Relaxed point defects in CuInMo3O8 (P63mc)

Each is one defect in a periodic cell, named by the atoms that it adds and removes. Nearby atoms may have rearranged, and its site needn't be the most stable one. Unless it was free, the lattice is the bulk crystal's, which may come from another functional.

One Cu vacancy (Cu5In6Mo18O48, charge -1), loosely relaxed in r2SCAN:
77
Lattice="8.6452 4.9913 0 0 9.9826 0 0 0 10.375" pbc="T T T"
In 2.841 1.682 0.099
In 5.798 6.675 0.101
In 8.643 11.601 0.1
O 1.426 0.826 1.416
O 2.876 3.339 1.414
O 1.45 5.809 1.411
O 4.318 5.818 1.398
O 7.218 5.816 1.411
O 0 8.32 1.397
O 5.767 8.329 1.417
O 4.325 10.81 1.393
O 7.195 10.8 1.416
O 2.881 8.317 1.545
O 5.764 13.307 1.544
O 8.644 8.316 1.629
Mo 1.595 4.248 2.59
Mo 4.156 4.26 2.587
Mo 2.886 6.456 2.584
Mo 8.642 6.472 2.592
Mo 1.265 9.24 2.588
Mo 7.048 9.238 2.595
Mo 4.489 9.255 2.584
Mo 5.755 11.445 2.585
Mo 7.378 14.232 2.585
O 4.416 2.551 3.734
O 5.766 4.878 3.735
O 1.537 7.536 3.736
O 4.228 7.541 3.734
O 2.877 9.869 3.736
O 7.107 12.527 3.734
O 1.355 2.543 3.751
O 7.291 7.534 3.754
O 8.644 9.88 3.753
O 2.884 4.992 3.996
O 5.756 9.984 3.999
O 8.642 14.966 3.999
Cu 5.76 6.648 4.771
Cu 0.001 6.658 4.772
Cu 2.887 11.641 4.768
In 0.002 3.325 5.302
In 2.884 8.314 5.307
In 5.766 13.306 5.307
O 0.001 1.642 6.578
O 1.457 4.167 6.58
O 4.305 4.162 6.596
O 7.219 4.17 6.599
O 2.877 6.634 6.598
O 1.428 9.16 6.595
O 4.341 9.153 6.597
O 7.188 9.157 6.578
O 5.767 11.625 6.595
O 5.756 6.649 6.727
O 2.888 11.64 6.725
O 8.644 11.652 6.727
Mo 1.269 0.746 7.781
Mo 2.867 3.514 7.781
Mo 1.596 5.712 7.784
Mo 4.149 5.72 7.785
Mo 7.378 5.74 7.784
Mo 0.001 8.517 7.785
Mo 5.779 8.507 7.782
Mo 4.496 10.712 7.786
Mo 7.046 10.703 7.78
O 1.583 2.411 8.884
O 5.754 5.087 8.92
O 1.351 7.443 8.921
O 4.402 7.428 8.92
O 7.06 7.401 8.887
O 2.891 10.078 8.919
O 8.644 10.145 8.886
O 4.242 12.419 8.919
O 7.293 12.435 8.918
O 0.002 0.011 9.195
O 2.871 4.981 9.196
O 5.775 9.974 9.196
Cu 2.883 8.316 9.958
Cu 5.764 13.307 9.956

One Mo vacancy (Cu6In6Mo17O48, charge -2), loosely relaxed in r2SCAN:
77
Lattice="8.6452 4.9913 0 0 9.9826 0 0 0 10.375" pbc="T T T"
In -0.001 6.615 0.142
In 5.796 6.675 0.142
In 2.818 1.7 0.153
O 2.906 3.349 1.424
O 1.456 5.805 1.397
O 4.312 5.812 1.367
O 7.228 5.817 1.395
O 0.004 8.332 1.366
O 5.622 8.334 1.447
O 1.434 10.781 1.424
O 4.295 10.829 1.449
O 7.119 10.929 1.445
O 0.176 3.225 1.541
O 2.888 8.319 1.54
O 5.765 13.302 1.54
Mo 4.554 9.202 2.522
Mo 5.834 11.418 2.521
Mo 1.564 4.269 2.636
Mo 4.17 4.279 2.574
Mo 2.898 6.441 2.597
Mo 8.61 6.492 2.635
Mo 1.26 9.223 2.573
Mo 7.398 14.234 2.596
O 1.411 2.512 3.735
O 5.778 4.888 3.735
O 1.537 7.525 3.735
O 2.897 9.832 3.695
O 4.46 12.54 3.695
O 0.223 4.906 3.83
O 7.389 7.337 3.829
O 4.243 7.538 3.755
O 7.119 12.519 3.753
O 5.677 10.032 3.858
O 2.932 4.999 4.012
O 0.017 9.934 4.012
Cu 2.902 11.634 4.727
Cu 8.642 11.596 4.747
Cu 5.81 6.679 4.751
In 8.588 8.351 5.213
In 5.754 3.328 5.264
In 2.876 8.324 5.265
O 1.423 4.159 6.6
O 4.306 4.171 6.593
O 7.199 4.17 6.599
O 2.869 6.653 6.599
O 8.635 6.668 6.599
O 1.421 9.157 6.593
O 4.315 9.164 6.602
O 7.171 9.169 6.602
O 5.747 11.644 6.601
O 2.877 1.665 6.715
O 5.741 6.667 6.742
O 8.623 11.656 6.741
Mo 1.259 0.745 7.766
Mo 2.864 3.526 7.766
Mo 1.591 5.725 7.773
Mo 4.139 5.73 7.782
Mo 7.364 5.74 7.774
Mo 5.745 8.524 7.786
Mo 4.47 10.728 7.788
Mo 7.016 10.726 7.785
Mo 8.633 13.513 7.782
O 1.518 2.45 8.907
O 4.206 2.446 8.925
O 5.754 5.109 8.924
O 1.333 7.434 8.924
O 4.41 7.435 8.937
O 7.104 7.452 8.927
O 2.865 10.106 8.925
O 8.624 10.085 8.927
O 7.293 12.426 8.938
O 2.861 4.987 9.183
O 8.638 5.009 9.182
O 5.744 9.993 9.2
Cu 5.745 3.333 9.96
Cu 2.868 8.33 9.96
Cu 8.611 8.338 10.039

One Mo vacancy (Cu6In6Mo17O48, charge -1, atomic moments summing to 1 μB), loosely relaxed in r2SCAN:
77
Lattice="8.6452 4.9913 0 0 9.9826 0 0 0 10.375" pbc="T T T"
In 5.794 6.673 0.134
In 8.641 11.617 0.13
In 2.828 1.704 0.151
O 1.442 5.814 1.406
O 4.318 5.818 1.382
O 7.226 5.819 1.402
O 0.007 8.334 1.374
O 1.433 10.788 1.422
O 0.191 3.245 1.534
O 2.92 3.344 1.459
O 2.889 8.31 1.538
O 5.623 8.328 1.453
O 4.294 10.829 1.457
O 7.125 10.932 1.453
O 5.763 13.308 1.543
Mo 4.555 9.199 2.518
Mo 5.836 11.413 2.519
Mo 1.523 4.275 2.646
Mo 4.18 4.274 2.583
Mo 2.895 6.435 2.589
Mo 8.616 6.482 2.632
Mo 1.269 9.229 2.572
Mo 7.403 14.233 2.589
O 1.396 2.515 3.733
O 5.774 4.897 3.721
O 1.539 7.523 3.729
O 2.896 9.832 3.697
O 4.458 12.545 3.699
O 0.228 4.917 3.842
O 7.385 7.354 3.826
O 4.227 7.523 3.757
O 7.115 12.531 3.756
O 5.677 10.031 3.855
O 2.934 4.959 4.006
O 0.018 9.938 4.007
Cu 5.819 6.68 4.727
Cu 2.9 11.642 4.72
Cu 8.643 11.602 4.734
In 8.588 8.334 5.238
In 5.755 3.324 5.276
In 2.872 8.33 5.273
O 1.424 4.159 6.597
O 4.305 4.172 6.591
O 7.201 4.173 6.596
O 2.867 6.65 6.593
O 8.636 6.661 6.605
O 1.418 9.158 6.594
O 4.316 9.165 6.603
O 7.168 9.17 6.601
O 5.746 11.642 6.605
O 2.877 1.663 6.714
O 5.745 6.668 6.732
O 8.622 11.653 6.733
Mo 1.261 0.741 7.769
Mo 2.865 3.526 7.764
Mo 1.592 5.725 7.77
Mo 4.139 5.732 7.777
Mo 7.362 5.736 7.775
Mo 5.745 8.524 7.786
Mo 4.469 10.727 7.788
Mo 7.016 10.724 7.785
Mo 8.631 13.509 7.78
O 4.204 2.449 8.928
O 1.519 2.451 8.912
O 5.754 5.11 8.921
O 1.334 7.432 8.918
O 4.411 7.433 8.934
O 7.105 7.452 8.929
O 2.865 10.108 8.929
O 8.625 10.087 8.928
O 7.29 12.426 8.936
O 2.863 4.989 9.179
O 8.636 5.002 9.183
O 5.744 9.992 9.2
Cu 5.743 3.337 9.956
Cu 2.866 8.33 9.95
Cu 8.629 8.324 10.036

One In vacancy (Cu6In5Mo18O48, charge -3), loosely relaxed in r2SCAN:
77
Lattice="8.6452 4.9913 0 0 9.9826 0 0 0 10.375" pbc="T T T"
In 2.868 1.674 0.119
In -0.001 6.642 0.119
In 5.776 6.665 0.119
O 2.893 3.369 1.394
O 1.482 5.814 1.389
O 4.323 5.824 1.411
O 7.235 5.796 1.39
O 0.001 8.323 1.411
O 5.755 8.361 1.394
O 1.412 10.788 1.395
O 4.327 10.815 1.41
O 7.167 10.805 1.396
O -0.001 3.331 1.551
O 5.763 3.329 1.554
O 2.883 8.321 1.554
Mo 1.579 4.244 2.64
Mo 4.147 4.266 2.599
Mo 7.382 4.262 2.595
Mo 2.884 6.451 2.597
Mo 8.644 6.499 2.64
Mo 7.069 9.231 2.644
Mo 1.264 9.253 2.598
Mo 4.498 9.254 2.595
Mo 5.764 11.447 2.595
O 1.405 2.519 3.596
O 0.003 4.951 3.601
O 7.242 7.51 3.603
O 4.409 2.56 3.75
O 4.242 7.549 3.749
O 2.872 9.879 3.749
O 7.111 12.522 3.749
O 5.775 4.891 3.75
O 1.537 7.531 3.751
O 2.887 4.998 4.023
O 5.758 9.988 4.019
O 8.644 14.97 4.021
Cu 2.73 1.754 4.765
Cu 0.005 6.481 4.771
Cu 5.918 6.744 4.775
In 5.767 3.329 5.294
In 2.886 8.319 5.294
O 0.001 1.645 6.622
O 1.459 4.171 6.623
O 4.314 4.17 6.584
O 2.888 6.643 6.586
O 1.429 9.156 6.584
O 4.336 9.164 6.586
O 7.19 9.162 6.623
O 5.761 11.633 6.587
O 7.221 14.147 6.587
O 0.001 6.663 6.724
O 5.759 6.653 6.725
O 2.887 11.647 6.721
Mo 1.25 0.747 7.755
Mo 2.862 3.541 7.756
Mo 1.614 5.701 7.758
Mo 4.154 5.726 7.786
Mo 7.398 5.738 7.758
Mo 0.002 8.515 7.786
Mo 5.787 8.531 7.756
Mo 4.488 10.721 7.787
Mo 7.036 10.692 7.756
O 1.543 2.439 8.94
O 0.003 5.111 8.94
O 5.746 5.102 8.925
O 1.338 7.45 8.925
O 4.408 7.419 8.924
O 7.103 7.429 8.939
O 2.9 10.093 8.925
O 4.238 12.411 8.924
O 7.308 12.442 8.926
O 0.003 0.008 9.189
O 2.879 4.989 9.191
O 5.769 9.982 9.187
Cu 0.002 3.328 9.973
Cu 5.764 3.327 9.968
Cu 2.883 8.319 9.968

One interstitial O atom (Cu6In6Mo18O49, charge -2), loosely relaxed in r2SCAN:
79
Lattice="8.6452 4.9913 0 0 9.9826 0 0 0 10.375" pbc="T T T"
In 5.742 6.675 0.121
In 8.635 11.704 0.114
In 3.108 11.61 0.182
O 5.273 11.595 0.514
O 1.479 5.832 1.349
O 5.714 8.408 1.324
O 1.396 0.858 1.358
O 2.907 3.398 1.413
O 4.295 5.892 1.435
O 7.219 5.893 1.4
O 8.628 13.398 1.416
O 8.63 8.371 1.526
O 7.391 10.89 1.52
O 5.793 3.609 1.613
O 2.846 8.327 1.557
O 3.836 10.83 2.055
Mo 5.684 11.55 2.402
Mo 0.02 1.534 2.569
Mo 1.595 4.303 2.576
Mo 4.15 4.338 2.625
Mo 7.366 4.362 2.612
Mo 2.824 6.49 2.603
Mo 4.476 9.18 2.632
Mo 1.266 9.326 2.609
Mo 6.982 9.33 2.566
O 1.369 2.577 3.723
O 0 4.881 3.747
O 1.467 7.52 3.706
O 7.275 7.594 3.704
O 7.071 12.597 3.674
O 4.419 2.667 3.758
O 5.773 4.978 3.782
O 4.217 7.536 3.796
O 2.767 9.769 3.908
O 5.723 10.104 3.939
O 0.013 0.092 4.02
O 2.823 5.032 4.019
Cu 2.936 11.631 4.693
Cu 8.56 11.665 4.727
Cu 5.833 6.701 4.815
In 0.003 3.3 5.26
In 2.809 8.234 5.322
In 5.781 13.314 5.273
O 5.774 11.604 6.543
O 0 1.638 6.618
O 1.422 4.152 6.578
O 4.293 4.152 6.561
O 2.873 6.598 6.602
O 1.424 9.144 6.622
O 4.331 9.099 6.556
O 7.191 9.119 6.555
O 7.222 14.138 6.597
O 0.005 6.644 6.709
O 2.85 11.608 6.694
O 5.761 6.596 6.755
Mo 2.859 3.481 7.744
Mo 5.761 8.475 7.734
Mo 4.482 10.68 7.716
Mo 7.032 10.683 7.736
Mo 1.599 5.691 7.78
Mo 4.144 5.674 7.787
Mo 7.373 5.702 7.803
Mo 1.273 10.71 7.806
Mo 8.643 13.485 7.779
O 4.211 2.436 8.753
O 1.357 7.412 8.925
O 4.405 7.409 8.904
O 7.108 7.414 8.919
O 2.912 10.075 8.916
O 8.628 10.077 8.902
O 7.309 12.401 8.874
O 1.57 2.395 8.955
O 5.758 5.054 8.972
O 5.759 9.921 9.114
O 2.873 4.932 9.185
O 8.639 14.943 9.209
Cu 0.032 3.318 9.939
Cu 5.718 13.262 9.899
Cu 2.901 8.326 9.977

One interstitial O atom (Cu6In6Mo18O49, charge -1, atomic moments summing to 1 μB), loosely relaxed in r2SCAN:
79
Lattice="8.6452 4.9913 0 0 9.9826 0 0 0 10.375" pbc="T T T"
In 0.005 6.71 0.111
In 5.743 6.677 0.124
In 3.079 11.599 0.186
O 5.238 11.586 0.475
O 1.488 5.83 1.346
O 5.727 8.411 1.325
O 1.397 0.863 1.368
O 2.911 3.394 1.404
O 4.293 5.889 1.432
O 7.225 5.89 1.397
O 8.641 13.401 1.415
O 8.634 8.374 1.518
O 7.381 10.894 1.492
O 5.806 3.596 1.571
O 2.857 8.33 1.561
O 3.859 10.821 2.062
Mo 5.698 11.558 2.418
Mo 0.015 1.541 2.571
Mo 1.599 4.296 2.571
Mo 4.144 4.335 2.616
Mo 7.376 4.36 2.603
Mo 2.822 6.492 2.599
Mo 4.49 9.166 2.628
Mo 1.27 9.327 2.612
Mo 6.999 9.34 2.56
O 1.37 2.576 3.722
O 0.009 4.891 3.739
O 1.472 7.508 3.705
O 7.278 7.601 3.704
O 7.072 12.595 3.673
O 4.419 2.675 3.759
O 5.775 4.975 3.763
O 4.225 7.546 3.796
O 2.76 9.768 3.909
O 5.725 10.108 3.931
O 0.009 0.093 4.017
O 2.825 5.027 4.012
Cu 2.95 11.623 4.701
Cu 8.564 11.674 4.726
Cu 5.833 6.694 4.815
In 0.006 3.303 5.255
In 2.809 8.237 5.322
In 5.782 13.318 5.273
O 1.425 4.156 6.576
O 4.296 4.162 6.57
O 2.875 6.602 6.606
O 8.639 6.626 6.619
O 1.426 9.137 6.639
O 4.327 9.099 6.565
O 7.193 9.12 6.555
O 5.771 11.604 6.551
O 7.215 14.136 6.608
O 2.853 11.614 6.702
O 8.642 11.643 6.712
O 5.756 6.588 6.761
Mo 2.853 3.496 7.745
Mo 5.764 8.473 7.727
Mo 4.487 10.675 7.723
Mo 7.029 10.682 7.739
Mo 1.589 5.699 7.779
Mo 4.13 5.677 7.79
Mo 7.379 5.699 7.809
Mo 1.271 10.714 7.806
Mo 8.638 13.495 7.786
O 4.235 2.467 8.745
O 1.567 2.408 8.941
O 1.351 7.418 8.922
O 4.402 7.397 8.906
O 7.104 7.4 8.917
O 2.92 10.085 8.925
O 8.627 10.074 8.891
O 7.299 12.403 8.895
O 5.751 5.02 8.994
O 5.766 9.904 9.113
O 2.858 4.942 9.185
O 0 9.961 9.215
Cu 0.025 3.318 9.922
Cu 2.891 8.322 9.979
Cu 5.651 13.231 9.973

One interstitial Mo atom (Cu6In6Mo19O48, charge +4), loosely relaxed in r2SCAN:
79
Lattice="8.6452 4.9913 0 0 9.9826 0 0 0 10.375" pbc="T T T"
In 3.007 1.737 0.116
In 0.008 6.467 0.083
In 5.606 6.754 0.086
Mo 0.035 0.031 0.717
O 4.298 5.805 1.432
O 7.068 5.934 1.443
O 0.035 8.15 1.425
O 4.357 10.814 1.448
O 7.181 10.797 1.432
O 2.898 3.353 1.455
O 1.467 5.796 1.453
O 5.758 8.351 1.461
O 0.016 3.319 1.565
O 2.884 8.331 1.559
O 1.563 10.883 1.61
O 5.797 13.327 1.582
Mo 1.64 4.263 2.635
Mo 4.167 4.259 2.628
Mo 2.911 6.433 2.618
Mo 4.509 9.272 2.631
Mo 7.03 9.287 2.623
Mo 5.774 11.457 2.625
Mo 8.569 6.631 2.699
Mo 1.383 9.089 2.69
Mo 7.335 14.211 2.651
O 1.35 2.595 3.796
O 5.784 4.898 3.77
O 1.488 7.51 3.803
O 4.212 7.526 3.752
O 7.246 7.518 3.803
O 2.921 9.846 3.795
O 8.627 9.867 3.761
O 4.424 12.534 3.751
O 7.138 12.537 3.768
O 0.135 10.055 3.924
O 2.911 4.993 4.04
O 5.776 10.003 4.039
Cu 5.736 6.636 4.783
Cu 2.87 11.635 4.775
Cu 8.632 11.635 4.79
In 5.732 13.285 5.33
In 0.003 3.376 5.359
In 2.928 8.296 5.358
O 1.471 4.162 6.621
O 4.305 4.165 6.619
O 2.877 6.617 6.609
O 8.637 6.636 6.571
O 1.422 9.151 6.569
O 4.344 9.167 6.623
O 7.172 9.16 6.614
O 5.761 11.619 6.618
O 7.219 14.147 6.554
O 5.758 6.656 6.729
O 2.871 11.637 6.729
O 8.639 11.634 6.735
Mo 7.337 5.731 7.729
Mo 1.284 10.723 7.733
Mo 8.635 13.467 7.728
Mo 2.892 3.524 7.795
Mo 1.615 5.709 7.791
Mo 4.14 5.72 7.79
Mo 5.754 8.524 7.794
Mo 4.497 10.72 7.797
Mo 7.024 10.704 7.793
O 1.542 2.4 8.944
O 0 5.021 8.912
O 5.778 5.122 8.93
O 1.316 7.43 8.923
O 7.094 7.403 8.928
O 4.352 7.465 8.914
O 2.849 10.119 8.945
O 4.27 12.446 8.928
O 7.327 12.42 8.93
O 8.619 14.949 9.138
O 2.882 4.987 9.207
O 5.76 9.983 9.211
Cu 0 3.151 9.992
Cu 5.885 3.399 9.991
Cu 2.735 8.401 9.98

One interstitial Mo atom (Cu6In6Mo19O48, charge +2), loosely relaxed in r2SCAN:
79
Lattice="8.6452 4.9913 0 0 9.9826 0 0 0 10.375" pbc="T T T"
In 0.041 6.622 0.097
In 5.809 6.636 0.098
O 2.943 3.27 1.284
O 1.518 10.786 1.28
O 1.46 5.795 1.434
O 4.308 5.837 1.368
O 7.237 5.818 1.431
O 5.779 8.34 1.37
O 7.195 10.787 1.368
O 8.628 13.313 1.364
O 2.892 8.299 1.546
O 4.206 10.88 1.511
O 5.788 13.309 1.542
O 0.031 3.308 1.575
Mo 7.387 14.236 2.549
Mo 0.072 1.502 2.649
Mo 1.617 4.179 2.65
Mo 4.181 4.322 2.577
Mo 2.889 6.451 2.553
Mo 1.226 9.191 2.578
Mo 4.549 9.177 2.57
Mo 7.07 9.228 2.603
Mo 5.855 11.437 2.567
Mo 2.6 1.819 2.694
O 5.731 4.871 3.739
O 7.274 7.542 3.735
O 1.526 7.574 3.74
O 4.225 7.581 3.74
O 2.89 9.949 3.724
O 8.633 9.895 3.737
O 4.358 12.486 3.718
O 7.075 12.515 3.737
O 1.266 2.594 3.977
O 2.892 5.016 3.998
O 5.795 9.965 3.985
O 8.624 14.954 3.999
Cu 0.014 6.646 4.775
Cu 5.781 6.647 4.771
Cu 3.359 11.405 5.076
In 5.779 3.363 5.327
In 2.858 8.292 5.327
In 8.548 8.374 5.375
O 1.434 4.193 6.594
O 4.29 4.183 6.572
O 7.214 4.174 6.598
O 2.873 6.641 6.596
O 8.612 6.644 6.595
O 1.403 9.168 6.573
O 4.345 9.153 6.567
O 7.152 9.18 6.627
O 5.773 11.626 6.567
O 5.748 6.667 6.735
O 8.628 11.65 6.736
O 2.855 1.677 6.81
Mo 1.234 0.732 7.759
Mo 2.864 3.558 7.76
Mo 1.6 5.736 7.779
Mo 4.143 5.731 7.778
Mo 7.356 5.73 7.779
Mo 5.738 8.517 7.799
Mo 4.506 10.708 7.762
Mo 7.019 10.735 7.799
Mo 8.636 13.507 7.779
O 1.515 2.454 8.897
O 4.286 2.474 8.852
O 5.753 5.097 8.917
O 1.346 7.442 8.916
O 4.416 7.427 8.93
O 7.113 7.445 8.924
O 2.882 10.024 8.854
O 8.637 10.081 8.923
O 7.303 12.425 8.93
O 2.872 5.001 9.185
O 8.632 4.995 9.182
O 5.732 10 9.205
Cu 0.005 3.323 9.965
Cu 5.794 3.349 9.953
Cu 2.877 8.282 9.955
In 2.957 11.603 10.243

One interstitial Mo atom (Cu6In6Mo19O48, charge +1, atomic moments summing to 0.9 μB), loosely relaxed in r2SCAN:
79
Lattice="8.6452 4.9913 0 0 9.9826 0 0 0 10.375" pbc="T T T"
In 0.043 6.642 0.109
In 5.796 6.627 0.108
O 1.476 10.8 1.248
O 2.921 3.289 1.263
O 1.469 5.797 1.409
O 4.305 5.824 1.371
O 7.235 5.808 1.404
O 5.779 8.34 1.367
O 7.195 10.788 1.363
O 8.642 13.325 1.37
O 4.217 10.871 1.485
O 0.024 3.313 1.573
O 2.901 8.31 1.557
O 5.783 13.299 1.55
Mo 0.055 1.488 2.632
Mo 1.625 4.193 2.634
Mo 4.167 4.303 2.576
Mo 2.884 6.442 2.569
Mo 1.245 9.223 2.581
Mo 4.55 9.181 2.575
Mo 7.072 9.227 2.599
Mo 5.853 11.436 2.569
Mo 7.394 14.244 2.564
Mo 2.62 1.795 2.689
O 5.742 4.869 3.746
O 7.265 7.545 3.733
O 1.535 7.562 3.746
O 4.239 7.58 3.743
O 8.629 9.898 3.733
O 4.379 12.484 3.731
O 7.081 12.503 3.742
O 2.907 9.929 3.752
O 1.263 2.593 3.953
O 2.895 4.999 4.005
O 5.801 9.965 3.988
O 8.64 14.961 4.005
Cu 0.012 6.65 4.776
Cu 5.775 6.646 4.775
Cu 3.387 11.409 5.091
In 5.782 3.363 5.317
In 2.859 8.287 5.317
In 8.552 8.372 5.354
O 1.431 4.194 6.592
O 4.291 4.183 6.574
O 7.212 4.173 6.598
O 2.873 6.642 6.597
O 8.609 6.645 6.592
O 1.403 9.165 6.573
O 4.342 9.152 6.574
O 7.158 9.177 6.628
O 5.774 11.63 6.576
O 5.748 6.667 6.739
O 8.627 11.65 6.739
O 2.85 1.677 6.815
Mo 1.232 0.732 7.757
Mo 2.862 3.557 7.759
Mo 1.597 5.738 7.781
Mo 4.145 5.731 7.778
Mo 7.354 5.731 7.78
Mo 5.74 8.515 7.8
Mo 4.501 10.71 7.767
Mo 7.023 10.735 7.8
Mo 8.635 13.507 7.779
O 1.503 2.459 8.885
O 4.278 2.473 8.858
O 5.75 5.091 8.913
O 1.35 7.448 8.913
O 4.412 7.429 8.932
O 7.11 7.441 8.927
O 2.878 10.03 8.859
O 8.638 10.087 8.929
O 7.3 12.427 8.932
O 2.872 5 9.182
O 8.631 4.995 9.18
O 5.735 9.998 9.203
Cu 0 3.327 9.969
Cu 5.786 3.344 9.965
Cu 2.878 8.292 9.971
In 2.931 11.616 10.252

One interstitial In atom (Cu6In7Mo18O48, charge +3), loosely relaxed in r2SCAN:
79
Lattice="8.6452 4.9913 0 0 9.9826 0 0 0 10.375" pbc="T T T"
In 2.875 1.663 0.132
In 5.718 6.659 0.066
In 8.626 11.607 0.065
O 7.165 5.781 1.309
O 8.59 13.298 1.311
O 1.388 0.803 1.369
O 2.854 3.321 1.413
O 1.432 5.777 1.354
O 4.274 5.799 1.355
O 5.719 8.331 1.359
O 4.305 10.793 1.405
O 7.164 10.781 1.354
O 2.846 8.305 1.494
O 8.612 8.292 1.495
O 5.733 13.291 1.492
Mo 7.31 4.22 2.514
Mo 4.133 4.269 2.542
Mo 2.85 6.449 2.534
Mo 8.551 6.443 2.474
Mo 1.211 9.174 2.477
Mo 7.007 9.225 2.54
Mo 5.764 11.424 2.536
Mo 1.585 4.258 2.551
Mo 4.48 9.229 2.551
O 5.753 4.885 3.673
O 1.512 7.532 3.675
O 4.24 7.508 3.658
O 7.274 7.529 3.677
O 8.622 9.904 3.657
O 7.107 12.527 3.673
O 4.461 12.552 3.668
O 1.219 2.526 3.75
O 2.798 9.783 3.753
O 8.579 4.953 3.937
O 2.856 5.002 3.955
O 5.756 9.959 3.959
Cu 0.003 6.663 4.735
Cu 5.771 6.654 4.737
In 1.486 0.869 5.054
Cu 3.658 12.009 5.176
In 5.905 3.417 5.29
In 2.983 8.145 5.272
In 8.544 8.496 5.271
O 0.061 1.654 6.527
O 1.461 9.213 6.524
O 1.451 4.143 6.593
O 4.328 4.139 6.601
O 7.291 4.211 6.575
O 2.883 6.584 6.58
O 4.315 9.167 6.597
O 7.142 9.188 6.579
O 5.744 11.66 6.602
O 5.768 6.649 6.701
O 8.642 11.652 6.699
O 2.86 11.628 6.784
Mo 2.876 3.535 7.808
Mo 1.6 5.706 7.762
Mo 4.163 5.702 7.76
Mo 7.376 5.755 7.779
Mo 0.027 8.502 7.776
Mo 5.745 8.514 7.764
Mo 4.497 10.704 7.817
Mo 7.021 10.737 7.761
Mo 1.263 10.71 7.935
O 5.786 5.091 8.884
O 1.36 7.432 8.869
O 4.411 7.422 8.887
O 7.116 7.444 8.876
O 8.634 10.091 8.888
O 7.302 12.449 8.883
O 1.499 2.45 8.96
O 4.207 2.43 8.952
O 2.872 10.054 8.965
O 2.883 5.006 9.186
O 5.781 9.976 9.188
O 8.592 14.942 9.224
Cu 5.783 3.339 9.903
Cu 2.869 8.259 9.922
Cu 8.6 8.337 9.921

One interstitial In atom (Cu6In7Mo18O48, charge +1), loosely relaxed in r2SCAN:
79
Lattice="8.6452 4.9913 0 0 9.9826 0 0 0 10.375" pbc="T T T"
In 2.749 1.588 0.143
In 0.021 6.53 0.123
In 5.663 6.732 0.123
Cu 8.177 14.697 0.37
O 1.272 10.714 1.299
O 2.862 3.305 1.408
O 1.45 5.748 1.386
O 4.265 5.772 1.416
O 5.705 8.354 1.395
O 4.297 10.807 1.4
O 7.133 10.785 1.409
O 7.046 5.811 1.474
O 8.56 13.176 1.478
O 2.817 8.298 1.569
O 8.598 8.271 1.568
O 5.721 13.284 1.598
Mo 1.576 4.207 2.592
Mo 4.094 4.237 2.636
Mo 2.83 6.428 2.599
Mo 4.433 9.244 2.591
Mo 6.984 9.218 2.599
Mo 5.72 11.406 2.629
Mo 7.324 4.228 2.745
Mo 8.595 6.419 2.67
Mo 1.215 9.224 2.675
O 4.208 7.515 3.701
O 8.609 9.869 3.694
O 4.348 12.492 3.737
O 1.321 2.527 3.751
O 5.683 4.85 3.83
O 1.508 7.481 3.761
O 7.234 7.549 3.768
O 2.851 9.86 3.754
O 7.047 12.473 3.82
O 2.815 4.963 4.022
O 5.707 9.942 4.018
O 8.625 4.981 4.108
Cu 5.706 6.661 4.746
Cu 8.629 11.581 4.748
Cu 2.818 1.628 4.783
In 2.889 8.275 5.266
In 8.606 8.343 5.266
In 5.668 13.244 5.328
O 8.628 6.632 6.481
O 7.13 9.131 6.547
O 1.409 9.151 6.47
O 7.16 14.114 6.539
O 4.268 4.129 6.65
O 1.41 4.159 6.577
O 2.83 6.61 6.566
O 4.307 9.126 6.572
O 5.709 11.611 6.648
O 2.872 1.662 6.733
O 5.701 6.626 6.719
O 8.596 11.611 6.721
Mo 7.369 5.736 7.668
Mo 0.01 8.506 7.667
Mo 1.265 10.711 7.677
Mo 2.79 3.526 7.782
Mo 1.554 5.714 7.772
Mo 4.065 5.728 7.763
Mo 5.728 8.469 7.768
Mo 4.447 10.635 7.783
Mo 6.996 10.636 7.766
O 1.485 2.421 8.891
O 5.726 5.12 8.939
O 1.289 7.436 8.884
O 4.34 7.41 8.906
O 7.076 7.372 8.898
O 8.596 10.031 8.904
O 2.836 10.062 8.894
O 0.006 0.004 9.04
O 4.151 2.4 9.005
O 7.31 12.377 8.959
O 2.809 4.996 9.194
O 5.73 9.91 9.194
In 5.744 13.296 9.934
Cu 2.798 8.284 9.995
Cu 8.575 8.263 9.993
